Relaxed surfaces of LiIr (Pmmn)

Miller indices refer to the conventional cell with roughly a = 2.6 Å, b = 4.5 Å, c = 4.5 Å. A slab's termination, or an adsorbate's site, needn't be the most stable one. Unless it was free, the lattice is the bulk crystal's, which may come from another functional.

A (001) slab (4 Ir and 4 Li atoms), relaxed in RPBE with the first 2 atoms held:
8
Lattice="2.7026 0 0 0 4.4451 0 0 0 23.0612" pbc="T T F"
Li 0.676 1.111 11.244
Li 2.027 3.334 11.817
Li 2.027 3.334 7.311
Ir 2.027 1.111 8.933
Ir 0.676 3.334 9.478
Ir 2.027 1.111 13.583
Ir 0.676 3.334 14.128
Li 0.676 1.111 15.75

A (001) slab with H added as an adsorbate (1 H, 8 Ir and 8 Li atoms), relaxed in RPBE with the first 10 atoms held:
17
Lattice="2.7026 4.4451 0 -2.7026 4.4451 0 0 0 23.0612" pbc="T T F"
Li -0.676 3.334 6.061
Li 2.027 3.334 6.061
Ir -0.676 1.111 7.683
Ir -0.676 5.556 7.683
Ir -2.027 3.334 8.228
Ir 0.676 3.334 8.228
Li 0.676 1.111 9.994
Li 0.676 5.556 9.994
Li -0.676 3.334 10.567
Li 2.027 3.334 10.567
Ir 2.03 5.546 12.33
Ir -0.672 5.567 12.33
Ir 0.707 3.334 12.89
Ir 0.646 7.779 12.925
H -0.668 3.334 14.017
Li 0.701 1.195 14.504
Li 0.701 5.472 14.504

A (001) slab with H added as an adsorbate (1 H, 8 Ir and 8 Li atoms), relaxed in RPBE with the first 10 atoms held:
17
Lattice="2.7026 4.4451 0 -2.7026 4.4451 0 0 0 23.0612" pbc="T T F"
Li -0.676 3.334 6.061
Li 2.027 3.334 6.061
Ir -0.676 1.111 7.683
Ir -0.676 5.556 7.683
Ir -2.027 3.334 8.228
Ir 0.676 3.334 8.228
Li 0.676 1.111 9.994
Li 0.676 5.556 9.994
Li -0.676 3.334 10.567
Li 2.027 3.334 10.567
Ir -0.666 5.57 12.34
Ir 2.018 5.57 12.34
Ir -2.027 3.358 12.791
Ir 0.676 3.374 13.109
Li -2.027 5.258 14.501
Li 0.676 5.933 14.528
H 0.676 2.807 14.636

A (001) slab (8 Ir and 8 Li atoms), relaxed in RPBE with the first 10 atoms held:
16
Lattice="2.7026 4.4451 0 -2.7026 4.4451 0 0 0 23.0612" pbc="T T F"
Li -0.676 3.334 6.061
Li 2.027 3.334 6.061
Ir -0.676 1.111 7.683
Ir -0.676 5.556 7.683
Ir -2.027 3.334 8.228
Ir 0.676 3.334 8.228
Li 0.676 1.111 9.994
Li 0.676 5.556 9.994
Li -0.676 3.334 10.567
Li 2.027 3.334 10.567
Ir -0.675 1.112 12.34
Ir -0.675 5.556 12.34
Ir 0.677 3.334 12.84
Ir -2.027 3.334 12.907
Li 0.676 1.271 14.512
Li 0.676 5.396 14.512

A (001) slab with CO added as an adsorbate (1 C, 8 Ir, 8 Li and 1 O atoms), relaxed in RPBE with the first 10 atoms held:
18
Lattice="2.7026 4.4451 0 -2.7026 4.4451 0 0 0 23.0612" pbc="T T F"
Li -0.676 3.334 6.061
Li 2.027 3.334 6.061
Ir -0.676 1.111 7.683
Ir -0.676 5.556 7.683
Ir -2.027 3.334 8.228
Ir 0.676 3.334 8.228
Li 0.676 1.111 9.994
Li 0.676 5.556 9.994
Li -0.676 3.334 10.567
Li 2.027 3.334 10.567
Ir -0.668 5.615 12.29
Ir -0.666 1.161 12.486
Ir 0.705 3.418 12.865
Ir 0.627 7.838 12.958
C -0.64 2.51 14.076
Li -1.319 6.102 14.687
Li 1.722 4.72 14.891
O -0.489 2.098 15.314

A (001) slab (8 Ir and 8 Li atoms), relaxed in RPBE with the first 10 atoms held:
16
Lattice="2.7026 4.4451 0 -2.7026 4.4451 0 0 0 23.0612" pbc="T T F"
Li -0.676 3.334 6.061
Li 2.027 3.334 6.061
Ir -0.676 1.111 7.683
Ir -0.676 5.556 7.683
Ir -2.027 3.334 8.228
Ir 0.676 3.334 8.228
Li 0.676 1.111 9.994
Li 0.676 5.556 9.994
Li -0.676 3.334 10.567
Li 2.027 3.334 10.567
Ir -0.676 5.557 12.326
Ir 2.027 5.554 12.327
Ir -2.012 3.333 12.887
Ir 0.66 3.333 12.887
Li 2.025 4.82 14.665
Li -0.677 6.288 14.664
